Relaxed crystal structures

Sr2AlSi3 (Imm2), relaxed in r2SCAN:
{"group": "Imm2", "cell": {"a": 4.393, "b": 4.449, "c": 14.395}, "sites": [["Sr", "2a", 0, 0, 0], ["Sr", "2b", 0, 0.5, 0.2587], ["Al", "2a", 0, 0, 0.5878], ["Si", "2a", 0, 0, 0.4177], ["Si", "2b", 0, 0.5, 0.6734], ["Si", "2b", 0, 0.5, 0.8366]]}

SrNdSi4 (I-4m2), relaxed in r2SCAN:
{"group": "I-4m2", "cell": {"a": 4.395, "c": 13.518}, "sites": [["Sr", "2a", 0, 0, 0], ["Nd", "2c", 0, 0.5, 0.25], ["Si", "4e", 0, 0, 0.4125], ["Si", "4f", 0, 0.5, 0.6658]]}

Sr2ZnSi3 (Imm2), relaxed in r2SCAN:
{"group": "Imm2", "cell": {"a": 4.332, "b": 4.412, "c": 14.388}, "sites": [["Sr", "2a", 0, 0, 0], ["Sr", "2b", 0, 0.5, 0.2556], ["Zn", "2a", 0, 0, 0.5885], ["Si", "2a", 0, 0, 0.4182], ["Si", "2b", 0, 0.5, 0.6699], ["Si", "2b", 0, 0.5, 0.8338]]}
